Relaxed structures from a DFT study of an O vacancy holding one H in amorphous In-Zn oxide (In:Zn = 5:1)

They can include metastable forms and reference structures, such as a clean host or a free molecule. Learned potentials proposed many of the starting structures, and made any amorphous part.

A periodic cell (HIn60O101Zn12, charge +1), relaxed in HSE06:
174
Lattice="13.2524 0 0 0 13.2524 0 0 0 13.2524" pbc="T T T"
O 12.25 5.438 0.018
In 10.819 6.973 0.03
In 6.824 9.657 0.047
O 4.314 2.402 0.212
In 7.502 6.433 0.286
O 4.732 9.79 0.335
O 6.449 4.649 0.421
O 8.865 0.034 0.635
In 10.062 11.493 0.612
O 11.38 2.861 0.723
Zn 4.211 11.55 0.698
O 6.009 12.664 0.79
O 1.748 4.141 0.971
Zn 9.779 4.33 1.093
O 1.511 9.259 1.31
O 6.97 8.088 1.365
O 8.387 10.537 1.424
O 3.123 12.935 1.438
O 11.691 10.221 1.495
In 4.802 1.035 1.742
In 10.123 1.37 1.678
In 1.642 2.213 1.805
In 12.956 11.985 1.752
In 12.673 4.593 1.883
In 2.342 5.951 1.903
In 12.949 8.309 1.921
O 10.959 7.621 2.013
O 8.43 5.698 2.093
O 11.039 12.761 2.066
O 8.856 2.961 2.201
In 7.023 4.093 2.365
O 3.512 7.625 2.438
O 0.574 0.565 2.522
In 7.243 11.99 2.47
O 0.396 6.35 2.601
Zn 10.238 9.499 2.681
O 6.012 2.354 2.89
O 10.879 4.744 2.927
O 3.234 1.847 3.079
Zn 7.338 8.618 3.081
O 0.379 3.282 3.185
In 2.306 9.343 3.302
O 0.887 11.293 3.289
In 2.425 12.805 3.393
In 9.886 6.538 3.485
O 5.587 12.962 3.485
O 8.424 13.242 3.594
O 10.949 1.631 3.748
O 3.06 5.006 3.69
O 3.507 10.979 3.71
O 6.823 10.397 3.943
O 5.841 4.859 3.956
O 9.139 8.452 3.989
O 0.148 8.863 3.983
In 4.364 3.302 4.108
In 9.846 3.366 4.195
In 4.38 6.886 4.189
O 10.788 10.633 4.25
In 13.013 1.43 4.285
In 10.316 12.79 4.285
Zn 1.256 4.449 4.479
O 6.39 7.552 4.452
In 6.844 1.104 4.56
In 12.847 10.82 4.863
In 5.186 11.333 4.866
O 8.93 5.393 5.036
O 2.785 8.2 5.082
O 1.767 0.576 5.161
O 11.287 7.121 5.247
O 12.268 12.908 5.247
O 8.264 2.487 5.261
In 6.921 5.764 5.542
In 0.166 7.448 5.461
O 5.177 1.903 5.609
Zn 7.026 9.067 5.554
O 0.333 2.873 5.752
In 10.374 9.095 5.769
O 1.125 5.721 5.905
O 3.389 3.779 6.211
O 10.67 3.766 6.199
O 4.829 6.235 6.215
O 1.245 10.532 6.188
O 6.441 12.659 6.182
O 9.69 12.838 6.316
O 5.296 9.478 6.444
O 3.817 11.7 6.503
In 2.094 2.241 6.639
In 10.186 5.831 6.7
In 3.13 9.554 6.709
O 8.54 9.725 6.66
In 1.879 12.448 6.703
O 11.722 10.478 6.785
In 2.904 5.949 6.925
In 8.124 11.78 6.967
In 8.787 3.046 7.169
In 5.156 3.231 7.189
O 6.903 4.252 7.202
O 7.501 7.019 7.186
In 11.476 12.716 7.339
In 12.318 3.274 7.358
O 0.167 8.13 7.474
In 4.906 13.235 7.531
O 10.482 7.654 7.713
In 5.509 7.754 7.705
O 2.859 0.75 7.831
O 3.341 7.812 7.964
O 0.24 12.48 8.015
In 0.099 10.172 8.113
O 11.763 1.472 8.189
O 9.371 4.748 8.384
O 12.506 5.077 8.386
In 8.627 8.364 8.433
O 0.954 2.746 8.477
O 5.487 1.778 8.603
O 8.74 1.735 8.677
O 2.912 4.982 8.737
O 2.142 10.141 8.719
In 12.309 7.11 8.861
O 7.673 11.803 8.927
In 7.331 5.314 9.056
O 6.711 8.919 9.141
In 0.504 0.917 9.313
O 5.57 6.352 9.305
In 1.046 4.658 9.441
O 10.928 12.454 9.402
O 4.645 12.435 9.485
In 10.402 1.386 9.932
Zn 7.269 1.93 9.885
In 2.518 8.332 9.881
In 6.104 10.857 9.862
O 8.624 6.686 10.008
O 9.487 9.523 10
O 0.926 6.842 10.082
O 12.671 10.077 10.131
In 4.057 1.372 10.206
Zn 4.042 5.593 10.231
O 4.45 9.749 10.3
In 2.952 11.27 10.347
In 9.216 11.622 10.355
O 7.153 3.828 10.534
In 10.001 5.18 10.581
Zn 5.526 7.99 10.619
O 1.284 12.668 10.585
O 11.408 6.865 10.735
O 10.873 3.336 10.822
O 8.881 0.344 11.037
O 12.344 1.031 10.979
In 12.464 12.068 11.007
O 4.073 4.01 11.248
O 3.778 7.29 11.216
Zn 8.497 8.204 11.191
In 11.219 9.137 11.266
O 6.148 1.35 11.439
O 0.771 4.173 11.434
O 2.114 9.593 11.632
O 7.262 11.12 11.728
O 10.736 11.233 11.938
H 4.173 12.991 12.03
In 0.433 6.413 12.093
O 6.822 7.894 12.05
In 12.457 2.832 12.166
In 5.82 3.359 12.185
O 3.508 12.306 12.165
In 2.595 3.316 12.465
In 7.355 13.211 12.451
O 9.723 8.563 12.634
Zn 1.716 13.199 12.569
O 9.368 5.51 12.741
O 12.678 8.265 12.8
Zn 0.657 9.901 12.842
O 1.179 1.777 12.986
O 0.266 11.845 12.994
In 3.256 8.436 13.081
O 2.109 6.73 13.246

A periodic cell (HIn60O101Zn12, charge +1), relaxed in r2SCAN:
174
Lattice="13.2524 0 0 0 13.2524 0 0 0 13.2524" pbc="T T T"
In 6.82 9.669 0.046
O 12.215 5.488 0.085
In 10.755 6.987 0.058
O 4.294 2.481 0.179
O 4.727 9.941 0.213
In 7.477 6.447 0.299
Zn 4.271 11.763 0.318
O 6.39 4.673 0.432
O 8.981 0.047 0.639
In 10.101 11.475 0.653
O 11.454 2.88 0.765
O 6.048 12.722 0.796
O 1.666 4.198 1.005
Zn 9.801 4.348 1.096
O 1.484 9.298 1.292
O 3.086 12.974 1.268
O 6.858 8.094 1.38
O 8.381 10.54 1.438
O 11.698 10.233 1.522
In 4.808 1.076 1.701
In 10.205 1.39 1.698
In 1.638 2.24 1.795
In 13 11.993 1.754
In 12.706 4.617 1.948
In 2.307 6.045 1.908
In 12.901 8.353 1.912
O 10.888 7.669 2.039
O 8.408 5.713 2.099
O 11.08 12.758 2.118
O 8.864 2.961 2.167
O 3.54 7.75 2.334
In 7.025 4.075 2.37
O 0.598 0.582 2.505
In 7.207 11.973 2.512
O 0.365 6.433 2.635
Zn 10.187 9.508 2.709
O 5.994 2.343 2.948
O 10.867 4.753 2.921
O 3.259 1.834 3.044
Zn 7.331 8.597 3.077
O 0.448 3.299 3.257
In 2.29 9.389 3.284
O 0.925 11.318 3.306
In 2.497 12.831 3.336
In 9.859 6.54 3.514
O 5.529 12.974 3.498
O 3.151 5.128 3.573
O 8.4 13.245 3.604
O 3.529 10.995 3.669
O 10.973 1.645 3.765
O 6.823 10.372 3.938
O 5.861 4.828 3.966
O 9.092 8.456 4.03
O 0.111 8.902 3.971
In 4.397 6.906 4.124
In 4.355 3.31 4.164
In 9.835 3.368 4.194
In 13.059 1.424 4.316
O 10.753 10.634 4.258
In 10.31 12.804 4.286
O 6.405 7.521 4.458
In 6.802 1.079 4.621
Zn 1.442 4.348 4.58
In 12.833 10.822 4.858
In 5.179 11.29 4.874
O 2.786 8.184 5.042
O 1.83 0.59 5.138
O 8.929 5.361 5.058
O 8.237 2.475 5.237
O 11.262 7.104 5.237
O 12.281 12.897 5.256
In 0.146 7.427 5.392
Zn 7.041 9.038 5.546
In 6.903 5.692 5.571
O 0.33 2.778 5.84
O 3.092 3.82 5.833
In 10.37 9.085 5.789
O 5.128 1.844 5.859
O 1.053 5.702 5.895
O 6.454 12.627 6.146
O 10.671 3.731 6.196
O 4.818 6.21 6.197
O 1.243 10.512 6.178
O 9.676 12.875 6.321
O 5.308 9.483 6.427
O 3.793 11.715 6.474
In 2.155 2.264 6.733
In 10.232 5.8 6.725
In 3.123 9.559 6.702
O 8.518 9.702 6.677
In 1.842 12.455 6.666
In 2.867 5.973 6.846
O 11.698 10.481 6.8
In 8.129 11.768 6.968
In 8.799 3.017 7.151
O 6.923 4.155 7.217
O 7.494 6.944 7.22
In 11.467 12.701 7.343
In 4.876 0.022 7.444
In 12.32 3.277 7.377
O 0.156 8.129 7.434
In 5.168 3.146 7.516
In 5.489 7.71 7.687
O 10.471 7.673 7.706
O 2.766 0.705 7.943
O 3.354 7.836 7.934
O 0.225 12.429 8.016
In 0.107 10.162 8.115
O 11.823 1.447 8.198
H 3.789 3.569 8.409
O 9.382 4.726 8.408
O 12.358 5.13 8.38
In 8.618 8.34 8.439
O 0.961 2.815 8.564
O 8.835 1.694 8.651
O 2.144 10.119 8.746
O 5.667 1.482 8.833
O 2.693 5.268 8.754
In 12.268 7.197 8.874
O 7.668 11.772 8.935
In 7.341 5.306 9.027
O 6.692 8.833 9.141
In 0.539 0.903 9.266
O 5.538 6.283 9.309
O 4.65 12.232 9.335
O 10.93 12.456 9.419
In 0.899 4.75 9.46
In 6.121 10.741 9.836
In 10.473 1.391 9.936
Zn 7.445 1.882 9.95
In 2.531 8.281 9.885
O 8.613 6.684 10.021
O 9.471 9.519 10.011
O 0.827 6.942 10.113
O 12.675 10.077 10.15
Zn 3.992 5.505 10.177
O 4.45 9.679 10.364
In 2.924 11.227 10.402
In 9.216 11.631 10.356
In 4.639 0.714 10.529
O 7.166 3.795 10.524
In 10.011 5.177 10.575
Zn 5.487 7.9 10.642
O 1.301 12.7 10.586
O 10.914 3.344 10.839
O 11.377 6.89 10.78
O 8.842 0.4 10.996
O 12.369 1.037 10.993
In 12.496 12.086 11.02
O 3.996 3.805 11.072
O 3.753 7.187 11.231
Zn 8.482 8.2 11.2
In 11.198 9.162 11.298
O 0.747 4.261 11.472
O 6.279 1.387 11.597
O 2.126 9.595 11.664
O 7.281 11.129 11.721
O 10.735 11.259 11.947
O 3.638 12.713 11.862
In 5.797 3.434 12.142
In 0.365 6.475 12.119
O 6.803 7.888 12.051
In 12.499 2.83 12.189
In 2.569 3.482 12.505
In 7.464 13.178 12.524
Zn 1.826 13.226 12.629
O 9.338 5.491 12.744
O 9.663 8.602 12.673
O 12.636 8.324 12.828
Zn 0.647 9.926 12.831
O 1.23 1.835 12.934
O 0.31 11.879 12.989
O 2.086 6.752 13.232
In 3.263 8.474 13.176

A periodic cell (HIn60O101Zn12, charge +1), relaxed in HSE06:
174
Lattice="13.2524 0 0 0 13.2524 0 0 0 13.2524" pbc="T T T"
In 6.805 9.668 0.036
O 12.237 5.497 0.088
In 10.783 6.995 0.058
O 4.305 2.475 0.17
O 4.721 9.94 0.214
In 7.487 6.441 0.308
Zn 4.29 11.78 0.31
O 6.428 4.656 0.426
O 9.037 0.091 0.585
In 10.081 11.483 0.655
O 11.46 2.885 0.762
O 6.054 12.756 0.801
O 1.702 4.203 1.014
Zn 9.803 4.352 1.108
O 1.471 9.304 1.305
O 3.095 12.984 1.272
O 6.904 8.1 1.365
O 8.314 10.61 1.37
O 11.679 10.236 1.514
In 4.801 1.09 1.699
In 10.224 1.399 1.698
In 1.63 2.255 1.81
In 12.975 11.996 1.76
In 2.333 6.053 1.903
In 12.926 8.339 1.923
In 12.708 4.636 1.957
O 10.931 7.641 2.044
O 8.414 5.702 2.101
O 11.066 12.755 2.126
O 8.881 2.959 2.187
O 3.535 7.763 2.338
In 7.036 4.06 2.368
O 0.588 0.593 2.503
In 7.18 11.971 2.524
O 0.392 6.428 2.607
Zn 10.265 9.485 2.737
O 6.003 2.33 2.932
O 10.876 4.756 2.937
O 3.262 1.859 3.034
Zn 7.324 8.595 3.079
O 0.447 3.317 3.259
In 2.298 9.407 3.278
O 0.896 11.324 3.302
In 2.469 12.836 3.314
In 9.854 6.538 3.509
O 5.541 12.976 3.51
O 3.197 5.155 3.563
O 8.396 13.213 3.614
O 3.509 11.028 3.662
O 10.977 1.644 3.764
O 6.787 10.366 3.939
O 5.907 4.775 3.986
O 9.107 8.459 3.999
O 0.119 8.894 3.988
In 4.374 6.952 4.14
In 4.372 3.311 4.166
In 9.847 3.365 4.201
In 13.055 1.419 4.317
O 10.774 10.629 4.28
In 10.307 12.801 4.292
O 6.389 7.514 4.451
In 6.814 1.086 4.611
Zn 1.471 4.377 4.556
In 12.841 10.825 4.875
In 5.159 11.306 4.863
O 2.833 8.258 5.023
O 1.814 0.573 5.117
O 8.918 5.374 5.055
O 8.274 2.447 5.25
O 11.243 7.126 5.25
O 12.266 12.897 5.255
In 0.109 7.447 5.432
In 6.889 5.697 5.57
Zn 7.01 9.038 5.551
O 5.161 1.866 5.834
O 3.061 3.801 5.802
In 10.362 9.097 5.798
O 0.308 2.754 5.85
O 1.096 5.757 5.856
O 10.666 3.757 6.205
O 4.802 6.218 6.188
O 1.239 10.516 6.199
O 6.442 12.62 6.155
O 9.68 12.822 6.325
O 5.305 9.472 6.458
O 3.789 11.693 6.471
In 2.138 2.258 6.719
In 10.185 5.815 6.717
In 3.127 9.558 6.712
O 8.515 9.692 6.67
In 1.849 12.456 6.651
O 11.707 10.477 6.809
In 2.877 5.944 6.865
In 8.113 11.754 6.961
In 8.8 3.036 7.153
O 6.927 4.157 7.225
O 7.478 6.948 7.211
In 11.464 12.695 7.346
In 12.308 3.267 7.377
In 4.87 13.251 7.446
In 5.198 3.107 7.515
O 0.123 8.135 7.457
In 5.479 7.702 7.693
O 10.455 7.655 7.715
O 2.808 0.703 7.874
O 3.34 7.828 7.933
O 0.23 12.448 7.996
In 0.102 10.169 8.129
O 11.804 1.449 8.204
H 3.815 3.585 8.363
O 9.378 4.741 8.406
O 12.405 5.101 8.386
In 8.608 8.331 8.441
O 0.963 2.777 8.567
O 8.843 1.731 8.656
O 5.66 1.453 8.834
O 2.683 5.244 8.757
O 2.13 10.105 8.761
In 12.268 7.155 8.873
O 7.675 11.734 8.924
In 7.332 5.297 9.034
O 6.69 8.824 9.141
In 0.49 0.893 9.273
O 5.539 6.284 9.304
O 4.653 12.213 9.33
O 10.932 12.462 9.423
In 0.911 4.709 9.478
In 6.125 10.725 9.835
In 10.459 1.392 9.942
In 2.52 8.276 9.883
Zn 7.446 1.884 9.953
O 8.599 6.667 10.023
O 9.463 9.513 10.009
O 0.828 6.922 10.126
Zn 3.988 5.517 10.177
O 12.658 10.099 10.156
In 9.216 11.626 10.344
O 4.448 9.688 10.363
In 2.915 11.218 10.401
In 4.686 0.659 10.538
O 7.135 3.791 10.519
In 10.008 5.186 10.582
Zn 5.489 7.9 10.645
O 1.275 12.697 10.58
O 11.363 6.892 10.753
O 10.894 3.35 10.85
O 8.826 0.386 10.97
O 12.349 1.044 11.001
In 12.476 12.089 11.039
O 3.991 3.847 11.115
O 3.745 7.207 11.223
Zn 8.491 8.184 11.204
In 11.194 9.162 11.285
O 0.745 4.241 11.481
O 6.284 1.376 11.607
O 2.12 9.599 11.665
O 7.256 11.14 11.713
O 3.621 12.706 11.844
O 10.719 11.259 11.951
In 5.79 3.431 12.144
In 0.39 6.474 12.13
O 6.809 7.886 12.057
In 12.486 2.836 12.188
In 2.575 3.467 12.522
In 7.482 13.174 12.532
Zn 1.812 13.232 12.627
O 9.691 8.587 12.659
O 9.355 5.514 12.755
O 12.639 8.315 12.819
Zn 0.64 9.926 12.837
O 1.23 1.843 12.953
O 0.292 11.882 13.003
O 2.099 6.773 13.239
In 3.261 8.489 13.154
